Relaxed point defects in Bi12GeO20 (I23)

Each is one defect in a periodic cell, named by the atoms that it adds and removes. Nearby atoms may have rearranged, and its site needn't be the most stable one. Unless it was free, the lattice is the bulk crystal's, which may come from another functional.

One interstitial Ge atom (Bi24Ge3O40, charge +3, atomic moments summing to 0.7 μB), loosely relaxed in r2SCAN:
67
Lattice="0 0 -10.1914 0 10.1914 0 10.1914 0 0" pbc="T T T"
Ge 0.018 10.19 -10.19
O 3.796 2.533 -10.091
Bi 8.433 3.242 -10.091
Bi 1.851 6.894 -10.055
O 6.481 7.688 -10.116
O 1.081 1.042 -9.192
O 9.194 9.184 -9.119
O 7.668 4.935 -8.867
O 2.641 5.207 -8.854
Bi 5.258 6.852 -8.456
Bi 6.973 0.26 -8.45
Bi 3.355 9.98 -8.394
O 8.336 1.958 -8.255
Bi 4.916 3.293 -8.344
O 2.079 8.137 -8.195
O 0.165 3.804 -7.709
O 5.226 1.341 -7.638
O 10.091 6.419 -7.638
O 5.036 8.769 -7.61
Bi 0.073 1.803 -7.14
O 3.052 3.072 -7.128
O 7.102 6.952 -7.101
Bi 0.261 8.386 -7.033
Bi 1.889 4.984 -6.908
Bi 8.42 5.153 -6.943
O 2.504 0.102 -6.485
O 7.415 9.991 -6.42
O 4.153 6.138 -6.156
O 6.182 4.009 -6.077
Bi 6.505 8.09 -5.402
Bi 3.212 1.829 -5.284
O 8.676 1.931 -5.302
O 1.268 7.612 -5.195
Ge 5.125 5.088 -5.101
Ge 8.682 10.178 -5.097
O 1.274 2.58 -5.005
O 8.652 8.247 -4.9
Bi 3.205 8.367 -4.925
Bi 6.522 2.076 -4.787
O 6.204 6.153 -4.132
O 4.135 4.061 -4.042
O 7.476 0.233 -3.726
O 2.517 10.102 -3.725
Bi 8.424 5.044 -3.252
Bi 1.894 5.215 -3.292
Bi 0.259 1.806 -3.171
O 7.106 3.255 -3.113
O 3.064 7.122 -3.085
Bi 0.069 8.395 -3.035
O 5.046 1.429 -2.598
O 10.096 3.771 -2.555
O 5.243 8.85 -2.569
O 0.183 6.398 -2.463
O 2.086 2.064 -2.013
Bi 4.917 6.904 -1.853
O 8.341 8.221 -1.931
Bi 3.366 0.225 -1.816
Bi 5.272 3.345 -1.742
Bi 6.988 9.917 -1.721
O 2.646 4.994 -1.344
O 7.667 5.25 -1.33
O 9.18 1 -1.059
O 1.072 9.152 -1.015
Bi 1.855 3.296 -0.152
O 6.481 2.495 -0.087
Bi 8.43 6.923 -0.092
O 3.791 7.664 -0.117

One interstitial Ge atom (Bi24Ge3O40, charge +1, atomic moments summing to 0.7 μB), loosely relaxed in r2SCAN:
67
Lattice="0 0 -10.1914 0 10.1914 0 10.1914 0 0" pbc="T T T"
Ge 0.026 0.002 -10.173
O 3.761 2.477 -10.088
Bi 8.409 3.245 -10.057
O 6.463 7.646 -10.103
Bi 1.862 6.825 -10.048
O 1.115 1.019 -9.197
O 9.209 9.168 -9.115
O 7.636 4.93 -8.841
O 2.649 5.171 -8.834
Bi 6.949 0.145 -8.473
Bi 4.924 3.272 -8.388
Bi 5.242 6.829 -8.444
Bi 3.367 10.013 -8.422
O 8.239 1.96 -8.252
O 2.11 8.129 -8.229
O 5.219 1.317 -7.655
O 0.138 3.8 -7.713
O 10.107 6.413 -7.69
O 5.039 8.774 -7.637
O 3.105 3.078 -7.1
O 7.064 6.986 -7.097
Bi 0.307 8.381 -7.081
Bi 10.079 1.849 -6.96
Bi 1.881 4.935 -6.894
Bi 8.418 5.182 -6.923
O 2.546 0.086 -6.475
O 7.525 10.035 -6.331
O 4.087 6.136 -6.169
O 6.135 4.06 -6.143
Bi 6.471 8.117 -5.386
Bi 3.264 1.802 -5.282
O 8.775 2.662 -5.322
O 1.261 7.571 -5.215
Ge 5.083 5.093 -5.129
Ge 8.88 9.908 -5.059
Bi 6.768 2.085 -4.953
O 1.331 2.588 -5.009
Bi 3.17 8.364 -4.925
O 8.56 8.059 -4.82
O 6.158 6.167 -4.166
O 4.082 4.097 -4.052
O 7.715 0.348 -3.753
O 2.49 10.085 -3.728
Bi 0.198 1.819 -3.252
Bi 8.425 5.011 -3.27
Bi 1.885 5.219 -3.276
O 7.057 3.269 -3.147
O 3.056 7.114 -3.062
Bi 0.072 8.386 -2.945
O 5.01 1.401 -2.612
O 5.269 8.846 -2.589
O 10.083 3.773 -2.525
O 0.178 6.381 -2.395
O 2.026 2.003 -1.999
Bi 4.948 6.907 -1.856
Bi 3.363 0.204 -1.806
Bi 5.248 3.339 -1.819
O 8.355 8.29 -1.843
Bi 6.969 10.041 -1.723
O 7.652 5.269 -1.351
O 2.625 4.939 -1.335
O 9.19 1.01 -1.032
O 1.056 9.116 -0.997
Bi 1.808 3.203 -0.151
O 6.46 2.525 -0.149
Bi 8.424 6.917 -0.095
O 3.792 7.621 -0.127

O in place of one Bi atom (Bi23Ge2O41, charge +1), loosely relaxed in r2SCAN:
66
Lattice="0 0 -10.1914 0 10.1914 0 10.1914 0 0" pbc="T T T"
O 3.782 2.605 -10.106
Bi 8.45 3.051 -10.065
Bi 1.887 3.471 -10.117
O 6.388 7.548 -10.108
Ge 10.19 10.135 -10.131
Bi 1.68 7.03 -9.974
O 1.056 1.042 -9.21
O 9.231 9.057 -9.061
O 7.667 4.885 -8.934
O 2.5 5.177 -8.814
Bi 6.976 0.08 -8.426
Bi 3.24 10.071 -8.405
O 8.202 1.918 -8.252
Bi 5.053 3.258 -8.313
Bi 5.221 6.876 -8.282
O 1.98 8.243 -8.163
O 5.273 1.295 -7.658
O 0.151 3.691 -7.745
O 10.089 6.408 -7.662
O 4.958 8.835 -7.633
O 3.184 3.09 -7.174
O 7.078 7.048 -7.12
Bi 8.382 5.2 -6.995
Bi 0.107 8.368 -6.924
Bi 10.013 1.815 -6.768
Bi 1.805 4.797 -6.805
O 7.662 10.013 -6.457
O 2.53 0.141 -6.441
O 5.99 3.947 -6.146
O 4.152 6.196 -6.13
O 8.646 2.742 -5.417
O 1.305 2.814 -5.303
Bi 6.906 8.328 -5.274
Bi 3.177 1.881 -5.237
O 1.334 7.605 -5.19
Ge 5.074 5.069 -5.113
Bi 6.855 1.778 -4.992
O 8.831 7.585 -4.96
Bi 3.262 8.385 -5.02
O 6.285 5.955 -4.11
O 3.928 4.208 -4.049
O 7.661 0.065 -3.793
O 2.559 10.079 -3.773
Bi 8.149 4.902 -3.474
O 6.995 3.089 -3.191
Bi 1.879 5.349 -3.233
Bi 10.023 8.433 -3.245
O 3.11 7.115 -3.145
O 0.72 2.348 -2.71
O 4.869 1.412 -2.599
O 0.126 6.464 -2.516
O 0.204 3.561 -2.382
O 5.067 8.893 -2.422
O 2.016 2.305 -2.22
O 8.161 8.191 -2.012
Bi 3.36 0.043 -1.858
Bi 5.256 3.306 -1.79
Bi 7.047 10.07 -1.804
Bi 4.854 6.91 -1.703
O 7.601 5.163 -1.474
O 2.582 5.112 -1.272
O 0.988 9.084 -1.004
O 8.982 0.883 -0.877
O 6.474 2.417 -0.208
Bi 8.34 6.817 -0.243
O 3.651 7.729 -0.111

O in place of one Bi atom (Bi23Ge2O41, charge -1), loosely relaxed in r2SCAN:
66
Lattice="0 0 -10.1914 0 10.1914 0 10.1914 0 0" pbc="T T T"
O 3.799 2.592 -10.128
Bi 8.485 3.036 -10.086
O 6.382 7.531 -10.114
Ge 10.16 10.111 -10.134
Bi 1.697 6.976 -9.945
O 1.06 0.998 -9.233
O 9.238 9.019 -9.048
O 7.693 4.896 -8.936
O 2.535 5.197 -8.843
Bi 7.006 0.098 -8.446
Bi 5.067 3.277 -8.366
Bi 3.252 10.081 -8.38
Bi 5.213 6.876 -8.298
O 8.208 1.931 -8.228
O 2 8.238 -8.16
O 5.301 1.313 -7.7
O 0.138 3.714 -7.733
O 10.104 6.436 -7.66
O 4.974 8.841 -7.645
O 3.237 3.112 -7.164
O 7.091 7.062 -7.146
Bi 8.386 5.211 -6.992
Bi 0.127 8.393 -6.92
Bi 10.036 1.836 -6.763
Bi 1.84 4.808 -6.841
O 7.643 10.018 -6.459
O 2.538 0.175 -6.438
O 6.081 4.004 -6.212
O 4.192 6.221 -6.073
O 8.644 2.718 -5.405
O 1.308 2.875 -5.335
Bi 6.898 8.299 -5.287
Bi 3.153 1.927 -5.196
O 1.338 7.628 -5.191
Ge 5.155 5.065 -5.122
Bi 6.827 1.77 -5.018
O 8.842 7.608 -4.998
Bi 3.266 8.381 -4.928
O 4.071 4.132 -4.064
O 6.373 5.944 -4.127
O 7.575 0.056 -3.808
O 2.492 10.104 -3.764
Bi 8.283 4.803 -3.432
Bi 1.813 5.247 -3.26
O 7.03 3.037 -3.185
Bi 10.009 8.409 -3.233
O 3.034 7.123 -3.11
O 4.87 1.411 -2.597
O 0.634 2.3 -2.472
O 0.062 6.42 -2.544
O 5.014 8.907 -2.448
O 2.089 2.363 -2.2
O 0.155 3.657 -2.243
O 8.123 8.183 -2.029
Bi 3.236 0.187 -1.848
Bi 5.283 3.323 -1.834
Bi 4.782 6.931 -1.752
Bi 6.94 10.045 -1.823
O 7.606 5.119 -1.475
O 2.595 5.123 -1.3
O 0.946 9.088 -1.04
O 8.882 0.838 -0.778
Bi 8.323 6.796 -0.261
O 6.49 2.446 -0.218
Bi 1.875 3.415 -0.053
O 3.654 7.704 -0.087

O in place of one Bi atom (Bi23Ge2O41, charge -3), loosely relaxed in r2SCAN:
66
Lattice="0 0 -10.1914 0 10.1914 0 10.1914 0 0" pbc="T T T"
O 6.506 7.602 -10.154
Ge 10.181 10.111 -10.167
O 3.859 2.429 -9.954
Bi 1.85 6.829 -9.938
O 1.125 0.958 -9.268
O 9.295 9.008 -9.072
O 7.709 4.987 -8.969
O 2.623 5.177 -8.763
Bi 7.063 0.152 -8.49
Bi 5.346 6.871 -8.412
Bi 3.332 10.042 -8.359
O 8.213 1.984 -8.262
Bi 5.064 3.265 -8.338
O 2.075 8.206 -8.184
O 5.366 1.308 -7.651
O 0.145 3.719 -7.688
O 10.173 6.43 -7.665
O 5.055 8.81 -7.677
O 7.159 7.084 -7.16
O 3.269 3.08 -7.06
Bi 8.439 5.22 -7.033
Bi 0.218 8.39 -6.95
Bi 9.974 1.844 -6.765
Bi 1.893 4.8 -6.796
O 7.715 10.05 -6.508
O 2.599 0.116 -6.422
O 4.088 6.146 -6.15
O 6.089 4.035 -6.143
O 8.583 2.72 -5.417
O 1.246 2.766 -5.267
Bi 6.94 8.349 -5.34
O 1.386 7.607 -5.207
Bi 3.101 1.881 -5.117
Ge 5.052 5.059 -5.119
Bi 6.749 1.796 -5.03
O 8.882 7.659 -5.046
Bi 3.335 8.286 -4.895
O 3.958 4.071 -4.117
O 6.121 6.056 -4.087
O 7.572 0.093 -3.828
O 2.477 9.974 -3.731
Bi 8.158 4.766 -3.448
O 6.798 3.125 -3.278
Bi 10.056 8.529 -3.3
Bi 1.723 5.197 -3.151
O 3.116 6.975 -3.131
O 4.99 1.179 -2.618
O 0.153 6.599 -2.551
O 5.184 8.712 -2.606
O 9.451 3.307 -2.386
O 8.208 8.214 -2.087
O 2.503 2.197 -2.026
Bi 6.876 9.979 -1.869
Bi 3.172 0.147 -1.804
Bi 4.989 3.128 -1.832
Bi 4.921 6.783 -1.842
O 0.24 4.119 -1.686
O 7.484 5.252 -1.512
O 2.665 5.04 -1.245
O 0.961 9.177 -1.141
O 8.901 0.868 -0.751
Bi 8.439 6.807 -0.364
O 6.445 2.475 -0.248
Bi 1.859 3.159 -0.158
O 3.78 7.6 -0.101
Bi 8.443 3.084 -0.03

O in place of one Bi atom (Bi23Ge2O41, charge -5), loosely relaxed in r2SCAN:
66
Lattice="0 0 -10.1914 0 10.1914 0 10.1914 0 0" pbc="T T T"
O 6.505 7.63 -10.082
O 3.748 2.586 -10.034
Bi 8.44 3.164 -9.996
Bi 1.822 6.938 -9.862
O 1.137 1.025 -9.26
O 9.195 9.118 -9.187
O 7.673 4.971 -8.855
O 2.602 5.226 -8.764
Bi 6.981 0.202 -8.448
Bi 4.892 3.341 -8.306
Bi 5.355 6.884 -8.343
Bi 3.307 10.086 -8.338
O 8.146 1.991 -8.219
O 2.088 8.251 -8.108
O 5.257 1.367 -7.692
O 0.06 3.796 -7.659
O 5.028 8.837 -7.66
O 10.15 6.428 -7.584
O 7.138 7.107 -7.089
O 3.176 3.099 -7.011
Bi 8.492 5.174 -6.94
Bi 1.76 4.862 -6.848
Bi 0.11 8.508 -6.803
Bi 10.047 1.713 -6.532
O 7.587 10.096 -6.473
O 2.718 0.163 -6.364
O 6.094 4.054 -6.125
O 4.122 6.186 -6.124
O 8.637 2.727 -5.313
Bi 6.901 8.344 -5.277
O 1.209 2.85 -5.216
O 1.354 7.669 -5.152
O 0.046 10.182 -5.155
Ge 5.112 5.122 -5.088
Bi 3.061 1.941 -5.001
O 8.872 7.701 -5.006
Bi 6.8 1.875 -4.886
Bi 3.33 8.34 -4.908
O 4.109 4.071 -4.053
O 6.138 6.175 -4.078
O 7.558 0.113 -3.748
O 2.574 9.989 -3.657
Bi 10.1 8.765 -3.416
Bi 8.537 4.801 -3.228
Bi 1.643 5.284 -3.183
O 7.054 3.105 -3.075
O 3.132 7.067 -3.112
O 5.026 1.325 -2.559
O 0.09 6.623 -2.609
O 5.203 8.824 -2.506
O 10.189 3.98 -2.155
O 2.357 2.143 -2.135
O 8.175 8.288 -2.014
Bi 4.914 6.863 -1.854
Bi 5.201 3.282 -1.816
Bi 6.94 10.062 -1.767
Bi 3.235 0.213 -1.728
O 7.565 5.297 -1.431
O 2.565 5.066 -1.292
O 1.088 9.218 -1.041
O 9.035 0.998 -0.9
Bi 1.741 3.198 -0.38
Bi 8.465 6.967 -0.32
O 6.456 2.552 -0.166
O 3.774 7.611 -0.08
Ge 0.017 0.004 -0.001

O in place of one Bi atom (Bi23Ge2O41, charge -2, atomic moments summing to 0.9 μB), loosely relaxed in r2SCAN:
66
Lattice="0 0 -10.1914 0 10.1914 0 10.1914 0 0" pbc="T T T"
Ge 0.004 10.133 -10.184
Bi 8.407 3.061 -10.14
O 6.484 7.596 -10.129
Bi 1.82 6.826 -9.952
O 3.834 2.432 -9.93
O 1.152 0.994 -9.311
O 9.302 9.057 -9.067
O 7.682 4.966 -8.946
O 2.583 5.132 -8.805
Bi 7.046 0.12 -8.464
Bi 5.328 6.861 -8.368
Bi 3.333 10.032 -8.37
O 8.191 1.965 -8.252
Bi 5.065 3.258 -8.317
O 2.064 8.192 -8.184
O 0.124 3.7 -7.698
O 10.145 6.426 -7.696
O 5.044 8.807 -7.653
O 5.341 1.291 -7.641
O 3.269 3.09 -7.052
O 7.152 7.084 -7.148
Bi 8.434 5.227 -7.023
Bi 0.219 8.375 -6.956
Bi 1.857 4.78 -6.831
Bi 9.981 1.829 -6.737
O 7.718 10.043 -6.489
O 2.578 0.119 -6.439
O 6.095 4.015 -6.149
O 4.122 6.168 -6.141
O 8.602 2.713 -5.4
O 1.243 2.767 -5.292
Bi 6.94 8.362 -5.32
O 1.398 7.587 -5.214
Bi 3.095 1.866 -5.135
Ge 5.059 5.044 -5.138
Bi 6.78 1.792 -5.01
O 8.859 7.608 -5.006
Bi 3.333 8.318 -4.931
O 3.976 4.091 -4.098
O 6.178 6.015 -4.108
O 7.599 0.085 -3.811
O 2.479 9.996 -3.75
Bi 8.035 4.897 -3.491
O 6.804 3.162 -3.277
Bi 10.055 8.476 -3.268
Bi 1.832 5.261 -3.22
O 3.148 7.014 -3.146
O 5.02 1.187 -2.613
O 5.194 8.728 -2.583
O 9.513 3.294 -2.466
O 0.175 6.537 -2.533
O 8.211 8.195 -2.058
O 2.514 2.21 -2.04
Bi 6.89 9.991 -1.852
Bi 3.182 0.154 -1.82
Bi 5.012 3.143 -1.838
O 0.185 4.086 -1.77
Bi 4.915 6.82 -1.781
O 7.487 5.26 -1.508
O 2.659 5.051 -1.277
O 0.964 9.16 -1.139
O 8.941 0.904 -0.802
Bi 8.417 6.819 -0.32
O 6.424 2.456 -0.226
Bi 1.898 3.147 -0.158
O 3.76 7.607 -0.083

O in place of one Bi atom (Bi23Ge2O41, charge -4, atomic moments summing to 0.9 μB), loosely relaxed in r2SCAN:
66
Lattice="0 0 -10.1914 0 10.1914 0 10.1914 0 0" pbc="T T T"
Ge 10.183 0.003 -10.19
O 6.522 7.648 -10.107
O 3.754 2.579 -10.02
Bi 8.449 3.162 -9.988
Bi 1.837 6.906 -9.886
O 1.126 0.99 -9.237
O 9.237 9.078 -9.164
O 7.676 4.988 -8.843
O 2.566 5.197 -8.781
Bi 6.979 0.214 -8.427
Bi 5.35 6.907 -8.375
Bi 4.914 3.353 -8.307
Bi 3.295 10.106 -8.342
O 8.204 1.985 -8.177
O 2.076 8.25 -8.132
O 5.274 1.383 -7.686
O 5.032 8.855 -7.681
O 0.076 3.751 -7.615
O 10.145 6.421 -7.605
O 7.14 7.127 -7.098
O 3.196 3.112 -7
Bi 8.425 5.236 -6.906
Bi 0.144 8.46 -6.869
Bi 1.793 4.854 -6.821
Bi 10.018 1.801 -6.551
O 2.703 0.173 -6.373
O 7.564 10.124 -6.442
O 6.105 4.082 -6.136
O 4.102 6.171 -6.147
O 8.612 2.76 -5.307
Bi 6.904 8.361 -5.26
O 1.227 2.877 -5.198
O 1.358 7.667 -5.177
O 0.024 0.044 -5.136
Ge 5.099 5.123 -5.098
Bi 3.071 1.94 -5.012
O 8.868 7.685 -5.003
Bi 6.783 1.854 -4.883
Bi 3.331 8.337 -4.92
O 4.094 4.081 -4.054
O 6.128 6.168 -4.081
O 7.539 0.109 -3.749
O 2.585 9.991 -3.684
Bi 10.09 8.675 -3.39
Bi 8.502 4.749 -3.231
Bi 1.665 5.259 -3.201
O 7.059 3.079 -3.052
O 3.137 7.048 -3.132
O 0.145 6.67 -2.595
O 5.036 1.295 -2.538
O 5.219 8.793 -2.53
O 2.407 2.169 -2.138
O 10.187 4.02 -2.132
O 8.253 8.312 -2.018
Bi 4.921 6.832 -1.88
Bi 3.219 0.204 -1.754
Bi 5.179 3.251 -1.789
Bi 6.922 10.042 -1.769
O 7.555 5.294 -1.431
O 2.579 5.055 -1.3
O 1.01 9.279 -1.149
O 8.974 1.017 -0.819
Bi 1.754 3.197 -0.372
Bi 8.468 6.94 -0.308
O 6.454 2.556 -0.117
O 3.782 7.596 -0.091

O in place of one Ge atom (Bi24GeO41, charge +2), loosely relaxed in r2SCAN:
66
Lattice="0 0 -10.1914 0 10.1914 0 10.1914 0 0" pbc="T T T"
O 6.375 2.612 -10.178
O 6.516 7.821 -10.163
O 10.079 0.136 -10.126
O 3.648 2.532 -10.042
Bi 2.049 6.815 -9.951
Bi 8.304 3.43 -9.916
O 9.131 9.591 -9.312
O 0.768 0.906 -9.236
O 2.458 5.133 -8.793
O 7.539 5.124 -8.791
Bi 6.843 0.398 -8.386
Bi 5.475 6.989 -8.441
Bi 3.332 10.017 -8.438
Bi 4.78 3.386 -8.333
O 2.118 8.104 -8.243
O 8.011 2.229 -8.041
O 10.137 6.468 -7.713
O 5.024 8.914 -7.672
O 5.047 1.418 -7.608
O 10.18 3.779 -7.593
O 2.951 3.108 -7.109
O 7.226 7.289 -7.146
Bi 0.276 8.417 -6.962
Bi 9.819 1.831 -6.861
Bi 8.331 5.369 -6.863
Bi 1.701 4.917 -6.803
O 2.486 0.064 -6.543
O 7.629 0.091 -6.448
O 6.181 4.148 -6.11
O 3.971 6.077 -6.076
Bi 3.246 1.754 -5.354
O 1.413 7.642 -5.294
Bi 6.989 8.532 -5.279
O 8.806 2.597 -5.063
Ge 5.104 5.122 -5.073
O 8.972 7.885 -5.075
O 1.305 2.51 -4.99
Bi 3.404 8.221 -5.014
Bi 6.823 1.904 -4.815
O 6.1 6.246 -4.084
O 4.196 4.018 -3.991
O 2.611 10.035 -3.827
O 7.665 0.152 -3.736
Bi 0.179 1.743 -3.298
Bi 8.403 4.834 -3.287
Bi 1.952 5.131 -3.297
Bi 10.166 8.26 -3.28
O 3.182 7.002 -3.158
O 0.073 6.212 -3.09
O 7.092 3.013 -2.905
O 5.263 8.86 -2.575
O 5 1.299 -2.481
O 10.095 3.652 -2.493
O 2.051 1.992 -2.052
O 8.267 8.155 -2.077
Bi 5.1 6.858 -1.987
Bi 3.327 0.126 -1.897
Bi 5.223 3.267 -1.774
Bi 7.005 9.947 -1.779
O 7.796 5.282 -1.31
O 2.352 5.067 -1.203
O 0.675 7.775 -0.851
O 9.338 1.076 -0.774
Bi 1.666 3.129 -0.226
Bi 8.529 7.044 -0.18
O 3.869 7.613 -0.176

O in place of one Ge atom (Bi24GeO41, charge +4), loosely relaxed in r2SCAN:
66
Lattice="0 0 -10.1914 0 10.1914 0 10.1914 0 0" pbc="T T T"
O 3.575 2.488 -10.123
O 6.62 7.722 -10.085
Bi 2.102 6.818 -9.991
O 10.14 0.032 -9.896
Bi 8.086 3.386 -9.949
O 9.226 9.501 -9.226
O 0.856 0.62 -9.108
O 2.451 5.091 -8.855
O 7.703 5.109 -8.818
Bi 6.823 0.285 -8.388
Bi 4.658 3.288 -8.423
Bi 5.51 6.89 -8.389
Bi 3.343 9.879 -8.423
O 7.999 2.197 -8.166
O 2.167 7.977 -8.186
O 5.045 1.316 -7.726
O 5.12 8.869 -7.709
O 10.173 3.766 -7.604
O 10.181 6.424 -7.595
O 2.886 2.977 -7.164
O 7.27 7.202 -7.115
Bi 9.824 1.83 -6.838
Bi 1.752 4.889 -6.85
Bi 8.41 5.308 -6.81
Bi 0.353 8.36 -6.826
O 7.605 0.094 -6.462
O 2.545 10.106 -6.506
O 6.241 4.135 -6.078
O 4.022 6.077 -6.099
Bi 3.168 1.666 -5.329
Bi 7.023 8.522 -5.271
O 1.461 7.568 -5.154
O 1.176 2.297 -5.06
O 8.743 2.617 -5.14
Ge 5.116 5.102 -5.081
O 9.015 7.888 -5.035
Bi 6.744 1.972 -4.904
Bi 3.452 8.227 -4.93
O 4.159 3.969 -4.063
O 6.081 6.206 -4.031
O 7.627 0.176 -3.786
O 2.585 10.017 -3.808
Bi 1.848 5.288 -3.353
Bi 8.378 4.908 -3.317
Bi 0.048 1.822 -3.236
Bi 10.151 8.368 -3.202
O 3.221 7.068 -3.051
O 7.016 3.115 -3.019
O 0.024 3.844 -2.837
O 0.013 6.34 -2.84
O 4.951 1.311 -2.552
O 5.274 8.885 -2.544
O 1.957 1.995 -2.069
Bi 5.099 3.315 -1.954
O 8.246 8.191 -2.042
Bi 3.267 0.178 -1.874
Bi 5.115 6.885 -1.947
Bi 6.943 10.025 -1.849
O 2.26 5.101 -1.245
O 7.982 5.106 -1.211
O 0.904 8.047 -0.859
O 9.311 2.191 -0.816
Bi 1.595 3.181 -0.249
Bi 8.597 7.04 -0.201
O 6.229 2.621 -0.092
O 3.967 7.57 -0.088

O in place of one Ge atom (Bi24GeO41, charge -2), loosely relaxed in r2SCAN:
66
Lattice="0 0 -10.1914 0 10.1914 0 10.1914 0 0" pbc="T T T"
Bi 1.77 6.994 -10.17
O 9.436 9.767 -10.154
O 6.478 7.714 -10.131
O 3.737 2.592 -10.037
Bi 8.346 3.264 -9.989
O 7.688 5.051 -8.899
O 1.346 1.477 -8.798
O 2.604 5.161 -8.823
O 9.115 9.736 -8.729
Bi 3.105 0.025 -8.456
Bi 6.832 0.315 -8.391
Bi 5.23 7.003 -8.433
Bi 4.847 3.43 -8.283
O 1.913 8.327 -8.336
O 8.083 2.183 -8.084
O 10.056 6.528 -7.706
O 4.959 8.919 -7.684
O 5.096 1.466 -7.559
O 0.077 3.818 -7.632
O 7.079 7.132 -7.153
Bi 10.062 1.77 -7.131
O 3.128 3.213 -6.927
Bi 1.825 5.002 -6.909
Bi 8.366 5.329 -6.919
Bi 0.196 8.448 -6.913
O 2.53 0.129 -6.44
O 7.557 10.161 -6.434
O 6.139 4.107 -6.153
O 4.062 6.144 -6.158
O 1.414 7.629 -5.262
Bi 6.935 8.351 -5.301
Bi 3.36 1.801 -5.225
O 8.889 2.572 -5.059
Ge 5.081 5.101 -5.119
O 8.874 7.606 -5.097
Bi 3.371 8.342 -4.994
Bi 6.939 1.842 -4.879
O 1.407 2.51 -4.877
O 4.075 4.043 -4.082
O 6.12 6.112 -4.075
O 2.554 10.044 -3.793
O 7.626 0.102 -3.717
Bi 0.163 1.748 -3.315
Bi 8.381 4.843 -3.321
Bi 1.862 5.156 -3.326
O 3.19 6.928 -3.293
Bi 10.117 8.364 -3.208
O 7.088 3.066 -2.985
O 5.123 8.72 -2.663
O 0.079 6.349 -2.645
O 4.958 1.275 -2.54
O 10.058 3.664 -2.509
O 8.161 8.121 -2.104
O 1.904 1.844 -1.881
Bi 4.897 6.758 -1.946
Bi 5.175 3.199 -1.795
Bi 6.814 9.91 -1.805
Bi 3.096 10.146 -1.767
O 1.412 8.651 -1.502
O 2.6 5.012 -1.394
O 7.707 5.225 -1.346
O 8.805 0.731 -0.604
Bi 8.398 6.947 -0.253
O 3.776 7.582 -0.177
Bi 1.726 3.158 -0.067
O 6.391 2.576 -0.048

O in place of one Ge atom (Bi24GeO41, charge -4), loosely relaxed in r2SCAN:
66
Lattice="0 0 -10.1914 0 10.1914 0 10.1914 0 0" pbc="T T T"
Bi 8.447 3.163 -10.186
Bi 1.775 7.024 -10.174
O 6.434 7.57 -10.189
O 3.775 2.609 -10.068
O 9.017 9.506 -9.321
O 7.728 5.082 -8.91
O 1.394 1.441 -8.791
O 2.6 5.197 -8.823
Bi 3.142 10.177 -8.464
Bi 6.96 0.182 -8.414
Bi 5.246 6.929 -8.383
O 1.902 8.33 -8.352
O 8.432 8.423 -8.449
Bi 4.943 3.374 -8.337
O 8.242 2.05 -8.248
O 4.973 8.857 -7.668
O 5.185 1.427 -7.636
O 0.149 3.789 -7.611
O 10.156 6.426 -7.556
Bi 10.138 1.78 -7.059
O 3.202 3.202 -7.004
O 6.962 6.955 -6.952
Bi 1.869 4.988 -6.888
Bi 8.375 5.236 -6.936
Bi 0.115 8.426 -6.941
O 2.599 0.129 -6.445
O 7.609 10.173 -6.421
O 6.148 4.082 -6.151
O 4.091 6.149 -6.158
O 1.421 7.692 -5.259
Bi 3.335 1.849 -5.241
Bi 6.95 8.383 -5.245
O 8.852 2.592 -5.141
Ge 5.135 5.133 -5.122
O 8.907 7.705 -5.071
O 1.391 2.545 -4.999
Bi 3.385 8.364 -4.999
Bi 6.906 1.869 -4.939
O 4.104 4.094 -4.091
O 6.169 6.158 -4.09
O 7.636 0.144 -3.76
O 2.639 10.076 -3.789
Bi 8.395 4.948 -3.366
Bi 1.888 5.199 -3.332
O 3.215 6.979 -3.275
Bi 0.071 1.755 -3.196
O 7.005 3.232 -3.168
Bi 0.04 8.446 -3.167
O 0.141 6.419 -2.664
O 4.981 1.392 -2.572
O 10.096 3.76 -2.599
O 5.175 8.841 -2.57
O 8.328 8.283 -1.998
O 1.896 1.872 -1.875
Bi 4.975 6.888 -1.885
Bi 3.251 0.029 -1.789
Bi 5.211 3.32 -1.85
Bi 7.142 10.123 -1.73
O 1.484 8.726 -1.459
O 8.808 1.411 -1.427
O 2.577 5.01 -1.385
O 7.721 5.222 -1.405
O 6.432 2.616 -0.127
Bi 1.761 3.164 -0.051
Bi 8.428 6.943 -0.136
O 3.784 7.592 -0.142

O in place of one Ge atom (Bi24GeO41, charge -6), loosely relaxed in r2SCAN:
66
Lattice="0 0 -10.1914 0 10.1914 0 10.1914 0 0" pbc="T T T"
Bi 1.721 3.12 -10.187
Bi 1.842 6.961 -10.171
O 3.747 2.569 -10.096
O 6.471 7.734 -9.998
O 1.439 1.327 -8.781
O 2.612 5.146 -8.798
O 7.579 4.885 -8.706
Bi 7.204 10.15 -8.478
O 8.432 1.805 -8.373
Bi 4.982 3.28 -8.384
O 1.94 8.276 -8.353
Bi 3.292 10.088 -8.375
Bi 5.31 6.845 -8.282
O 8.679 8.485 -8.274
O 5.239 1.356 -7.666
O 0.195 3.724 -7.629
O 4.995 8.763 -7.556
O 0.029 6.36 -7.469
Bi 0.021 1.709 -7.103
O 3.225 3.129 -7.012
Bi 1.904 4.906 -6.854
Bi 0.17 8.375 -6.899
Bi 8.38 5.205 -6.831
O 6.939 6.891 -6.795
O 2.671 0.075 -6.387
O 7.651 10.13 -6.386
O 6.135 4.07 -6.133
O 4.073 6.125 -6.14
O 8.84 2.655 -5.256
Bi 3.379 1.839 -5.19
Ge 5.12 5.115 -5.102
O 8.972 7.664 -5.064
Bi 7.03 8.42 -5.123
Bi 6.925 1.877 -5.047
O 1.457 2.607 -4.969
O 1.444 7.661 -4.955
Bi 3.433 8.354 -4.757
O 4.051 4.083 -4.108
O 6.103 6.153 -4.047
O 7.796 0.222 -3.829
O 2.555 10.101 -3.723
Bi 0.004 1.812 -3.264
O 6.867 3.312 -3.311
Bi 8.32 5.041 -3.264
Bi 1.853 5.221 -3.32
Bi 0.017 8.432 -3.194
O 3.313 6.89 -3.117
O 4.708 1.551 -2.66
O 10.111 3.836 -2.724
O 4.994 8.931 -2.651
O 0.129 6.445 -2.562
O 7.948 8.095 -2.335
Bi 5.163 3.412 -1.893
Bi 7.195 0.113 -1.776
O 1.729 1.825 -1.801
Bi 5.166 7.019 -1.835
Bi 3.171 0.103 -1.713
O 8.636 1.791 -1.681
O 2.516 4.881 -1.377
O 1.502 8.691 -1.446
O 7.676 5.133 -1.304
O 8.651 9.655 -0.329
O 6.416 2.631 -0.156
Bi 8.542 7.541 -0.15
O 3.85 7.503 -0.099
Bi 8.4 3.348 -0.007
